Relaxed surfaces of Ge2BiTe4 (C2/m)

Miller indices refer to the conventional cell with roughly a = 16.2 Å, b = 4.1 Å, c = 7.2 Å, beta = 115.8°. A slab's termination, or an adsorbate's site, needn't be the most stable one. Unless it was free, the lattice is the bulk crystal's, which may come from another functional.

A (100) slab (4 Bi, 8 Ge and 16 Te atoms), relaxed in r2SCAN+rVV10:
28
Lattice="7.1311 0 0 0 8.2428 0 0 0 29.2088" pbc="T T F"
Bi 7.126 0 7.601
Te 2.519 4.121 9.138
Te 2.46 0 9.186
Te 6 2.112 9.196
Te 6 6.131 9.196
Ge 0.332 4.121 10.748
Ge 3.439 2.16 10.861
Ge 3.439 6.083 10.861
Ge 0.204 0 11.137
Te 4.904 4.121 12.522
Te 4.885 0 12.701
Te 1.225 2.137 12.658
Te 1.225 6.106 12.658
Bi 3.693 2.09 14.604
Bi 3.693 6.152 14.604
Te 2.502 0 16.508
Te 6.161 2.137 16.551
Te 6.161 6.106 16.551
Te 2.483 4.121 16.687
Ge 0.051 0 18.072
Ge 3.947 2.16 18.348
Ge 3.947 6.083 18.348
Ge 7.055 4.121 18.46
Te 4.926 0 20.023
Te 1.387 2.112 20.013
Te 1.387 6.131 20.013
Te 4.868 4.121 20.071
Bi 0.261 0 21.608
